Relaxed structures from a DFT study of interstitial H near the interface of amorphous HfO2 on amorphous InGaZn4O7

They can include metastable forms and reference structures, such as a clean host or a free molecule. Learned potentials proposed many of the starting structures, and made any amorphous part.

A periodic cell (Ga11HHf40In11O157Zn44, charge +1), relaxed in r2SCAN:
264
Lattice="11 0 0 0 11 0 0 0 26.5684" pbc="T T T"
O 4.401 8.659 0.136
O 10.965 7.129 0.565
O 2.959 6.473 0.655
O 6.763 8.741 0.825
In 1.466 2.429 0.88
O 9.582 9.477 0.927
H 5.8 8.577 0.973
Zn 7.48 6.883 1.112
Zn 0.086 10.721 1.074
O 6.164 5.467 1.33
Zn 5.79 1.803 1.37
O 1.301 4.415 1.457
Zn 2.874 8.362 1.459
O 1.856 9.957 1.507
O 5.281 10.957 1.461
In 7.746 10.408 1.655
Zn 4.407 5.941 1.961
O 10.826 1.501 2.075
Zn 3.439 10.958 2.106
Zn 10.149 7.929 2.191
O 2.663 1.75 2.486
O 7.714 1.282 2.583
O 5.406 3.178 2.606
O 8.886 4.003 2.744
Zn 6.931 4.296 2.711
O 8.47 7.137 2.755
Ga 9.259 2.232 2.871
O 4.137 7.682 2.882
Zn 1.45 5.106 3.195
O 3.443 5.318 3.606
Zn 5.426 8.788 3.63
Zn 1.001 1.774 3.704
In 3.723 3.159 3.735
O 0.148 6.461 3.684
O 7.024 9.802 3.68
O 10.277 9.142 3.952
O 4.148 10.443 4.023
In 9.057 5.667 4.13
Zn 5.935 0.412 4.264
O 1.706 3.463 4.434
O 10.008 1.823 4.596
O 7.076 4.899 4.616
O 2.203 8.344 4.612
Ga 3.511 6.906 4.666
Zn 8.335 8.805 4.712
Ga 0.426 7.918 4.781
Zn 10.242 10.907 4.778
O 5.044 2.072 5.047
O 1.358 0.274 5.103
Ga 2.805 10.009 5.173
O 5.136 7.549 5.441
Zn 6.379 3.386 5.496
O 8.291 7.175 5.707
Zn 1.069 4.674 5.885
O 10.071 4.949 5.877
Zn 9.606 3.056 6.143
Zn 6.528 6.189 6.058
O 8.934 10.326 6.124
O 2.471 6.08 6.212
O 6.077 10.861 6.311
Ga 1.231 1.373 6.632
O 0.132 7.892 6.594
O 7.797 2.419 6.726
Zn 4.728 1.254 6.767
Zn 5.389 9.025 6.763
Ga 7.736 0.496 6.933
O 0.527 3.022 6.941
O 5.388 4.6 6.868
O 3.36 9.489 6.898
O 2.895 1.127 7.391
In 9.485 6.56 7.356
Zn 10.312 9.554 7.434
Zn 3.719 5.268 7.539
Zn 1.994 7.672 7.576
O 0.069 0.372 7.666
O 7.676 5.513 8.014
O 6.345 8.328 8.32
In 6.612 3.672 8.415
O 5.259 2.041 8.48
Ga 2.691 10.478 8.468
O 7.709 0.274 8.742
Zn 0.665 3.897 8.737
O 10.742 5.592 8.743
O 3.467 6.926 8.827
O 9.419 8.392 8.763
O 1.401 9.165 8.773
O 2.634 4.164 8.887
Zn 3.341 2.368 9.2
Ga 0.242 0.951 9.424
Zn 4.651 8.363 9.457
Zn 5.755 0.584 9.645
In 6.767 6.465 9.623
O 4.211 10.262 9.593
O 2.048 0.801 9.812
O 10.68 2.62 9.814
In 7.725 9.358 9.798
O 5.348 4.917 10.011
Zn 8.288 1.372 10.426
O 7.38 3.139 10.406
In 10.963 8.973 10.351
O 10.106 10.908 10.372
In 3.297 5.538 10.463
Ga 10.312 5.938 10.475
O 6.081 8.024 10.844
O 8.462 6.142 10.889
O 4.1 2.104 11.022
O 6.922 0.004 11.094
O 0.584 7.13 11.053
Zn 5.588 3.378 11.36
In 3.331 0.002 11.528
O 8.959 8.888 11.503
Zn 8.438 4.284 11.639
O 10.441 4.569 11.726
Zn 10.781 2.643 11.775
O 1.583 9.81 11.898
O 2.307 4.606 12.078
O 3.728 6.938 12.052
Zn 2.082 7.978 12.183
O 9.09 1.623 12.295
Zn 9.412 10.655 12.251
Zn 2.76 2.675 12.395
Zn 8.319 7.409 12.558
Ga 5.182 7.973 12.577
O 4.722 9.762 12.572
Zn 6.385 10.802 12.946
O 1.03 1.832 12.964
Zn 0.564 5.464 13.089
O 5.144 4.029 13.156
O 3.716 0.959 13.444
O 6.56 7.039 13.406
O 8.182 4.122 13.557
Zn 3.485 5.114 13.627
Zn 1.042 10.883 13.693
O 6.544 1.633 13.782
O 1.397 7.131 13.771
Ga 8.275 2.292 13.87
O 9.566 6.674 13.879
O 10.211 9.987 13.873
Zn 6.483 5.102 13.969
Zn 10.752 8.14 14.339
O 7.168 9.598 14.275
O 2.952 3.215 14.397
O 10.929 4.278 14.636
Zn 4.076 10.276 14.595
Hf 4.808 2.247 14.68
O 4.523 8.219 14.701
O 2.182 9.731 14.863
Hf 1.134 2.702 14.986
O 9.319 1.538 15.184
Hf 9.276 5.27 15.343
O 3.106 5.767 15.428
Hf 2.582 7.726 15.417
Hf 8.744 10.334 15.374
Hf 6.508 7.856 15.529
O 0.987 0.865 15.598
O 7.258 5.906 15.606
O 4.756 0.695 16.011
O 5.101 3.78 16.03
O 8.467 8.354 16.113
O 8.188 3.768 16.223
O 0.649 7.939 16.157
O 7.528 0.469 16.541
O 10.256 10.002 16.617
O 1.825 3.321 16.811
Hf 1.313 10.286 16.867
O 5.366 6.577 17.008
O 5.868 9.109 17.012
Hf 3.377 4.643 17.115
O 9.805 6.03 17.126
Hf 8.722 2.076 17.22
O 2.902 8.792 17.177
Hf 6.587 4.722 17.367
Hf 10.102 8.036 17.469
Hf 5.833 0.075 17.665
O 1.934 0.705 18.092
O 10.236 3.516 18.061
Hf 4.457 7.931 18.188
O 10.139 1.032 18.296
O 7.227 2.866 18.323
O 2.953 6.237 18.303
Hf 0.893 2.311 18.519
O 4.871 4.271 18.495
O 0.335 9.394 18.645
O 7.665 5.828 18.739
O 8.744 8.669 18.916
O 7.471 0.285 19.007
O 4.714 9.886 18.972
O 5.072 1.496 19.215
O 2.295 3.804 19.225
Hf 9.549 5.109 19.179
O 0.26 6.845 19.311
Hf 9.339 10.61 19.567
O 5.606 7.404 19.826
Hf 4.163 3.234 20.086
Hf 1.824 5.684 20.07
Hf 7.179 1.986 20.306
Hf 7.639 7.665 20.264
O 8.619 3.639 20.378
Hf 1.044 8.778 20.382
O 0.603 2.003 20.525
O 2.729 7.579 20.606
O 2.373 10.311 20.592
Hf 4.334 10.972 20.566
O 10.924 4.672 20.734
O 8.952 1.122 20.845
O 8.966 6.398 20.921
O 5.875 3.417 21.108
O 10.846 10.35 21.055
O 3.308 1.675 21.192
O 3.562 5.026 21.178
O 8.324 9.512 21.293
O 6.143 0.515 21.437
Hf 9.975 2.74 21.571
Hf 4.664 7.367 21.664
Hf 1.551 0.726 21.843
O 4.705 9.428 21.882
O 6.7 7.945 22.137
O 10.911 7.988 22.071
O 1.377 5.956 22.304
Hf 10.201 5.89 22.449
O 7.843 2.532 22.679
O 5.695 5.882 22.688
Hf 6.621 9.996 22.66
Hf 9.883 9.874 22.87
O 10.809 1.161 22.961
O 1.731 3.281 22.992
Hf 6.526 4.067 22.961
O 1.539 9.739 23.022
Hf 2.942 4.723 23.13
O 10.276 3.942 23.203
O 8.242 5.491 23.405
O 3.53 7.282 23.358
Hf 1.5 7.717 23.47
O 4.596 3.508 23.628
O 8.258 10.894 23.555
O 2.328 0.994 23.791
O 8.787 8.293 23.821
Hf 7.081 7.071 24.097
O 5.673 0.649 24.266
Hf 0.49 2.506 24.499
O 10.938 6.739 24.482
O 6.035 8.918 24.471
Hf 7.744 1.513 24.648
Hf 3.986 1.936 24.825
O 10.739 9.68 24.788
Zn 9.091 4.19 24.902
O 2.431 5.693 24.865
O 7.145 3.584 24.966
Hf 1.785 10.448 25.019
O 9.509 2.12 25.126
O 5.579 6.16 25.293
O 2.149 8.444 25.28
Hf 3.879 7.184 25.474
O 2.324 2.921 25.611
O 10.921 4.151 25.73
Hf 9.818 8.085 25.663
O 3.609 0.079 25.793
O 8.222 6.869 25.885
Hf 5.504 10.288 25.957
O 0.758 0.871 26.086
Zn 5.869 4.411 26.237
O 7.278 0.363 26.329
O 5.022 2.653 26.369
Hf 1.077 5.624 26.414

A periodic cell (Ga11HHf40In11O157Zn44, charge +1), relaxed in r2SCAN:
264
Lattice="11 0 0 0 11 0 0 0 26.5684" pbc="T T T"
O 4.488 8.659 0.074
O 2.976 6.5 0.641
O 10.962 7.138 0.561
H 5.787 8.505 0.751
In 1.467 2.479 0.877
O 9.607 9.482 0.919
Zn 0.087 10.759 1.054
Zn 7.504 6.84 1.196
O 6.166 5.434 1.343
O 6.65 8.618 1.273
Zn 5.873 1.803 1.415
Zn 2.882 8.372 1.431
O 1.878 9.976 1.372
O 5.289 10.934 1.421
O 1.304 4.46 1.463
In 7.8 10.429 1.579
Zn 3.409 0.035 2.031
Zn 4.428 5.982 1.975
O 10.867 1.53 2.054
O 7.793 1.4 2.244
Zn 10.189 7.927 2.209
O 2.665 1.798 2.469
O 5.438 3.142 2.68
O 8.912 4.066 2.714
Zn 6.942 4.287 2.746
Ga 9.288 2.293 2.783
O 8.505 7.176 2.819
O 4.16 7.736 2.879
Zn 5.481 9.069 2.959
Zn 1.481 5.142 3.212
O 3.468 5.355 3.611
Zn 1.002 1.794 3.712
O 0.161 6.479 3.683
O 7.078 9.973 3.656
In 3.729 3.175 3.759
O 10.295 9.156 3.935
O 4.099 10.487 3.93
In 9.075 5.671 4.159
Zn 5.84 0.339 4.41
O 1.711 3.486 4.428
O 9.958 1.833 4.532
O 2.214 8.351 4.595
Zn 8.282 8.762 4.609
O 7.11 4.861 4.65
Ga 3.58 6.964 4.657
Zn 10.191 10.919 4.745
Ga 0.437 7.932 4.787
O 1.352 0.292 5.085
O 5.007 2.047 5.093
Ga 2.813 10.021 5.134
Zn 6.365 3.353 5.505
O 5.091 7.405 5.634
O 8.295 7.186 5.699
Zn 1.068 4.675 5.904
O 10.072 4.942 5.89
Zn 9.587 3.044 6.118
Zn 6.539 6.145 6.097
O 8.919 10.332 6.11
O 2.436 6.081 6.226
O 6.049 10.836 6.381
Ga 1.222 1.352 6.635
O 0.126 7.902 6.593
O 7.791 2.397 6.729
Zn 5.386 8.97 6.745
Zn 4.71 1.26 6.827
Ga 7.73 0.481 6.946
O 0.499 2.997 6.922
O 5.368 4.514 6.887
O 3.358 9.529 6.865
O 2.875 1.144 7.422
In 9.479 6.566 7.353
Zn 10.271 9.55 7.403
Zn 3.723 5.279 7.505
Zn 1.996 7.653 7.564
O 0.086 0.333 7.677
O 7.647 5.517 7.987
O 6.363 8.332 8.341
In 6.604 3.656 8.428
O 5.258 2.021 8.529
Ga 2.692 10.469 8.463
Zn 0.655 3.883 8.72
O 10.719 5.574 8.738
O 7.726 0.265 8.756
O 3.487 6.913 8.829
O 9.428 8.384 8.761
O 1.447 9.126 8.793
O 2.62 4.157 8.881
Zn 3.328 2.366 9.217
Ga 0.244 0.933 9.429
Zn 4.654 8.362 9.45
In 6.753 6.46 9.616
O 4.211 10.255 9.594
Zn 5.764 0.55 9.656
O 2.046 0.781 9.83
O 10.679 2.604 9.808
In 7.734 9.344 9.801
O 5.348 4.905 10.023
In 10.976 8.957 10.334
Zn 8.289 1.365 10.426
O 7.381 3.129 10.413
O 10.115 10.886 10.379
In 3.292 5.526 10.45
Ga 10.305 5.925 10.471
O 8.451 6.13 10.88
O 6.068 8.007 10.854
O 4.084 2.103 11.04
O 0.581 7.112 11.054
O 6.932 10.986 11.105
Zn 5.583 3.366 11.363
O 8.962 8.869 11.502
In 3.325 10.995 11.528
Zn 8.431 4.278 11.64
O 10.431 4.558 11.725
Zn 10.779 2.633 11.769
O 1.583 9.795 11.909
O 2.295 4.601 12.072
O 3.724 6.903 12.083
Zn 2.081 7.962 12.179
Zn 9.41 10.638 12.244
O 9.092 1.611 12.294
Zn 2.752 2.676 12.397
Zn 8.308 7.395 12.549
Ga 5.176 7.962 12.572
O 4.713 9.751 12.574
Zn 6.377 10.791 12.948
O 1.026 1.827 12.968
Zn 0.57 5.454 13.075
O 5.146 4.021 13.16
O 6.552 7.035 13.414
O 3.715 0.95 13.455
O 8.182 4.114 13.562
Zn 3.491 5.131 13.605
Zn 1.038 10.877 13.688
O 6.543 1.625 13.779
O 1.389 7.126 13.772
Ga 8.274 2.281 13.864
O 9.556 6.669 13.876
O 10.207 9.984 13.876
Zn 6.481 5.095 13.973
Zn 10.743 8.134 14.326
O 7.161 9.594 14.281
O 2.955 3.219 14.395
O 10.934 4.276 14.634
Zn 4.072 10.273 14.596
Hf 4.807 2.246 14.674
O 4.516 8.223 14.714
O 2.176 9.734 14.868
Hf 1.138 2.701 14.982
O 9.315 1.536 15.185
Hf 9.277 5.262 15.333
O 3.111 5.768 15.421
Hf 2.575 7.725 15.411
Hf 8.741 10.333 15.371
Hf 6.506 7.854 15.523
O 0.98 0.869 15.606
O 7.259 5.903 15.608
O 4.754 0.7 16.016
O 5.111 3.78 16.034
O 8.465 8.351 16.109
O 8.191 3.767 16.23
O 0.642 7.945 16.151
O 7.522 0.472 16.535
O 10.245 10.004 16.623
O 1.834 3.32 16.811
Hf 1.306 10.284 16.861
O 5.368 6.575 17.008
O 5.868 9.11 17.012
Hf 3.386 4.643 17.101
O 9.804 6.024 17.119
Hf 8.721 2.071 17.22
O 2.894 8.788 17.177
Hf 6.591 4.726 17.365
Hf 10.097 8.031 17.459
Hf 5.831 0.076 17.659
O 1.94 0.693 18.095
O 10.243 3.516 18.068
Hf 4.455 7.937 18.177
O 10.148 1.034 18.291
O 7.234 2.879 18.33
O 2.949 6.232 18.295
Hf 0.904 2.305 18.51
O 4.877 4.279 18.496
O 0.332 9.387 18.643
O 7.676 5.848 18.749
O 8.742 8.668 18.907
O 7.481 0.299 18.996
O 4.712 9.889 18.97
O 5.074 1.501 19.212
O 2.301 3.8 19.228
Hf 9.566 5.11 19.175
O 0.251 6.83 19.3
Hf 9.343 10.611 19.557
O 5.604 7.398 19.813
Hf 4.17 3.235 20.08
Hf 1.828 5.686 20.053
Hf 7.643 7.634 20.232
Hf 7.188 1.997 20.303
O 8.622 3.65 20.385
Hf 1.05 8.785 20.375
O 0.615 2.003 20.519
O 2.731 7.58 20.596
O 2.381 10.31 20.611
Hf 4.34 10.975 20.564
O 10.933 4.67 20.734
O 8.961 1.132 20.835
O 8.971 6.392 20.936
O 10.853 10.357 21.047
O 5.873 3.416 21.12
O 3.318 1.677 21.198
O 3.565 5.036 21.176
O 8.338 9.506 21.277
O 6.157 0.511 21.421
Hf 9.991 2.747 21.557
Hf 4.672 7.359 21.647
Hf 1.56 0.739 21.849
O 4.723 9.42 21.869
O 6.716 7.93 22.115
O 10.926 7.994 22.063
O 1.374 5.964 22.304
Hf 10.205 5.897 22.456
Hf 6.66 9.973 22.604
O 7.839 2.533 22.681
O 5.708 5.887 22.68
Hf 9.908 9.874 22.861
O 10.811 1.172 22.957
O 1.728 3.277 22.98
Hf 6.518 4.074 22.971
O 1.51 9.756 23.038
Hf 2.927 4.729 23.116
O 10.277 3.946 23.199
O 3.536 7.281 23.345
O 8.25 5.496 23.456
Hf 1.508 7.725 23.469
O 8.267 10.895 23.515
O 4.589 3.543 23.645
O 2.327 1.005 23.804
O 8.815 8.282 23.799
Hf 7.09 7.09 24.095
O 5.639 0.716 24.253
Hf 0.483 2.514 24.496
O 10.947 6.756 24.488
O 6.071 8.956 24.451
Hf 7.745 1.503 24.606
Hf 3.968 1.986 24.842
O 10.727 9.71 24.807
Zn 9.083 4.168 24.897
O 2.425 5.704 24.854
O 7.131 3.566 24.969
Hf 1.77 10.465 25.036
O 9.498 2.121 25.119
O 5.59 6.152 25.286
O 2.179 8.462 25.27
Hf 3.888 7.165 25.449
O 2.315 2.976 25.607
O 10.907 4.163 25.735
Hf 9.821 8.108 25.666
O 3.582 0.128 25.812
O 8.153 7.019 25.939
Hf 5.462 10.357 25.878
O 0.751 0.918 26.072
O 7.297 0.227 26.223
Zn 5.876 4.392 26.253
O 5.025 2.626 26.413
Hf 1.073 5.636 26.408

A periodic cell (Ga11HHf40In11O157Zn44, charge +1), relaxed in r2SCAN:
264
Lattice="11 0 0 0 11 0 0 0 26.5684" pbc="T T T"
O 4.423 8.592 0.149
O 10.958 7.127 0.569
H 5.309 8.392 0.608
O 2.938 6.482 0.676
In 1.435 2.482 0.871
O 9.656 9.479 0.881
O 6.656 8.853 1
Zn 0.119 10.755 1.05
Zn 7.405 7.035 1.161
O 6.173 5.518 1.331
O 1.866 9.943 1.435
Zn 5.877 1.802 1.451
O 1.268 4.453 1.49
Zn 2.788 8.308 1.531
O 5.2 10.964 1.475
In 7.901 10.452 1.598
O 10.839 1.535 2.039
Zn 4.425 5.972 1.994
Zn 3.342 0.048 2.089
Zn 10.17 7.924 2.201
O 7.774 1.41 2.302
O 2.624 1.824 2.48
O 5.388 3.232 2.612
O 8.895 4.094 2.702
Zn 6.924 4.344 2.725
Zn 5.479 9.185 2.74
Ga 9.275 2.323 2.788
O 8.445 7.241 2.809
O 4.216 7.766 2.872
Zn 1.458 5.156 3.233
O 3.442 5.392 3.618
O 7.064 9.97 3.625
Zn 0.976 1.821 3.72
O 0.125 6.505 3.66
In 3.718 3.194 3.756
O 10.278 9.174 3.917
O 4.062 10.518 3.957
In 9.049 5.7 4.143
Zn 5.826 0.306 4.41
O 1.708 3.506 4.444
O 9.959 1.858 4.527
Zn 8.246 8.732 4.542
O 7.091 4.882 4.638
Ga 3.598 7.001 4.646
O 2.204 8.356 4.556
Zn 10.168 10.932 4.74
Ga 0.42 7.952 4.775
O 1.319 0.297 5.086
O 5.022 2.06 5.055
Ga 2.783 10.027 5.142
Zn 6.369 3.366 5.497
O 8.288 7.195 5.689
O 5.07 7.394 5.685
Zn 1.06 4.691 5.922
O 10.063 4.959 5.873
Zn 9.578 3.065 6.117
Zn 6.534 6.15 6.11
O 8.903 10.356 6.105
O 2.415 6.099 6.237
O 6.031 10.849 6.385
Ga 1.205 1.359 6.636
O 0.115 7.927 6.58
O 7.783 2.414 6.727
Zn 5.378 8.984 6.747
Zn 4.698 1.296 6.8
Ga 7.716 0.496 6.943
O 0.483 3.005 6.926
O 5.356 4.508 6.883
O 3.326 9.511 6.866
In 9.476 6.578 7.343
O 2.868 1.143 7.405
Zn 10.243 9.565 7.39
Zn 3.719 5.299 7.497
Zn 1.999 7.671 7.556
O 0.084 0.333 7.685
O 7.634 5.531 7.976
O 6.36 8.346 8.344
In 6.593 3.663 8.428
O 5.247 2.027 8.518
Ga 2.683 10.474 8.46
Zn 0.651 3.89 8.725
O 10.704 5.577 8.735
O 7.719 0.277 8.753
O 3.489 6.917 8.835
O 9.421 8.392 8.755
O 1.448 9.124 8.804
O 2.616 4.162 8.88
Zn 3.324 2.372 9.214
Ga 0.241 0.938 9.432
Zn 4.649 8.368 9.45
Zn 5.758 0.553 9.641
In 6.747 6.468 9.614
O 4.206 10.261 9.589
O 2.046 0.789 9.824
O 10.677 2.609 9.812
In 7.727 9.352 9.8
O 5.347 4.908 10.023
In 10.969 8.957 10.325
Zn 8.282 1.369 10.427
O 7.376 3.134 10.411
In 3.291 5.528 10.449
O 10.113 10.889 10.38
Ga 10.297 5.929 10.47
O 8.444 6.134 10.879
O 6.062 8.01 10.856
O 4.081 2.107 11.039
O 0.57 7.116 11.058
O 6.922 10.992 11.1
Zn 5.579 3.369 11.363
O 8.955 8.873 11.501
In 3.327 10.998 11.526
Zn 8.425 4.282 11.641
O 10.426 4.564 11.726
Zn 10.775 2.638 11.772
O 1.585 9.801 11.913
O 2.292 4.604 12.073
O 3.719 6.903 12.089
Zn 2.077 7.966 12.178
Zn 9.414 10.64 12.244
O 9.088 1.613 12.293
Zn 2.749 2.679 12.396
Zn 8.305 7.398 12.549
Ga 5.173 7.961 12.572
O 4.71 9.751 12.577
Zn 6.377 10.79 12.944
O 1.023 1.832 12.969
Zn 0.571 5.456 13.072
O 5.145 4.022 13.162
O 6.55 7.035 13.415
O 3.712 0.951 13.456
O 8.181 4.116 13.564
Zn 3.49 5.134 13.605
Zn 1.042 10.879 13.688
O 6.541 1.624 13.781
O 1.389 7.129 13.775
Ga 8.271 2.283 13.862
O 9.55 6.674 13.881
O 10.208 9.985 13.876
Zn 6.48 5.095 13.976
Zn 10.745 8.135 14.325
O 7.16 9.594 14.282
O 2.954 3.221 14.395
O 10.934 4.28 14.635
Zn 4.074 10.273 14.597
Hf 4.806 2.244 14.675
O 4.516 8.221 14.718
O 2.179 9.736 14.876
Hf 1.138 2.704 14.982
O 9.31 1.536 15.183
Hf 9.279 5.266 15.338
O 3.111 5.769 15.426
Hf 2.576 7.726 15.415
Hf 8.739 10.337 15.368
Hf 6.505 7.853 15.524
O 0.977 0.87 15.604
O 7.26 5.903 15.611
O 4.758 0.696 16.018
O 5.109 3.777 16.034
O 8.463 8.355 16.114
O 8.194 3.769 16.235
O 0.641 7.951 16.155
O 7.526 0.47 16.543
O 10.242 10.01 16.623
O 1.835 3.321 16.812
Hf 1.305 10.284 16.86
O 5.369 6.568 17.016
O 5.867 9.104 17.012
Hf 3.39 4.64 17.102
O 9.808 6.03 17.126
Hf 8.725 2.073 17.22
O 2.897 8.779 17.188
Hf 6.595 4.722 17.37
Hf 10.089 8.039 17.457
Hf 5.836 0.069 17.661
O 1.94 0.695 18.088
O 10.246 3.517 18.068
Hf 4.46 7.927 18.186
O 10.146 1.035 18.298
O 7.238 2.867 18.333
O 2.958 6.224 18.309
Hf 0.906 2.305 18.511
O 4.879 4.267 18.497
O 0.325 9.391 18.642
O 7.676 5.829 18.752
O 8.744 8.662 18.922
O 7.484 0.285 19.008
O 4.731 9.873 18.981
O 5.081 1.486 19.216
O 2.304 3.79 19.233
Hf 9.561 5.106 19.179
O 0.272 6.838 19.324
Hf 9.35 10.607 19.56
O 5.611 7.394 19.834
Hf 4.176 3.222 20.078
Hf 1.838 5.676 20.064
Hf 7.194 1.984 20.307
Hf 7.646 7.653 20.267
O 8.632 3.634 20.386
Hf 1.054 8.77 20.368
O 0.62 1.99 20.521
O 2.739 7.569 20.615
O 2.384 10.305 20.571
Hf 4.346 10.961 20.567
O 10.934 4.664 20.738
O 8.967 1.115 20.851
O 8.971 6.39 20.938
O 5.882 3.406 21.118
O 10.863 10.34 21.051
O 3.325 1.663 21.196
O 3.57 5.012 21.181
O 8.335 9.507 21.296
O 6.156 0.503 21.436
Hf 10 2.734 21.562
Hf 4.676 7.363 21.663
Hf 1.572 0.714 21.839
O 4.702 9.419 21.904
O 6.705 7.951 22.149
O 10.925 7.989 22.07
O 1.378 5.949 22.32
Hf 10.212 5.879 22.456
O 7.848 2.527 22.686
O 5.722 5.88 22.685
Hf 6.626 9.999 22.669
Hf 9.884 9.87 22.848
O 10.827 1.141 22.956
O 1.73 3.262 22.973
Hf 6.528 4.064 22.97
O 1.615 9.732 23.007
Hf 2.943 4.7 23.116
O 10.288 3.93 23.204
O 8.265 5.489 23.448
O 3.519 7.198 23.351
Hf 1.498 7.728 23.459
O 4.604 3.502 23.644
O 8.273 10.884 23.554
O 2.346 1 23.798
O 8.812 8.277 23.807
Hf 7.1 7.076 24.105
O 5.705 0.639 24.262
Hf 0.519 2.473 24.489
O 10.963 6.727 24.499
O 6.061 8.921 24.504
Hf 7.762 1.517 24.628
O 10.797 9.64 24.747
Hf 4.016 1.933 24.86
Zn 9.117 4.156 24.898
O 2.452 5.612 24.904
O 7.161 3.581 24.976
Hf 1.828 10.439 25.009
O 9.533 2.099 25.116
O 5.582 6.142 25.296
O 2.226 8.43 25.265
Hf 3.844 7.073 25.436
O 2.357 2.905 25.621
O 10.946 4.112 25.745
Hf 9.831 8.091 25.658
O 3.652 0.042 25.776
O 8.176 6.982 25.929
Hf 5.566 10.307 25.966
O 0.787 0.866 26.062
O 7.312 0.334 26.291
Zn 5.913 4.392 26.282
O 5.085 2.603 26.398
Hf 1.059 5.617 26.432
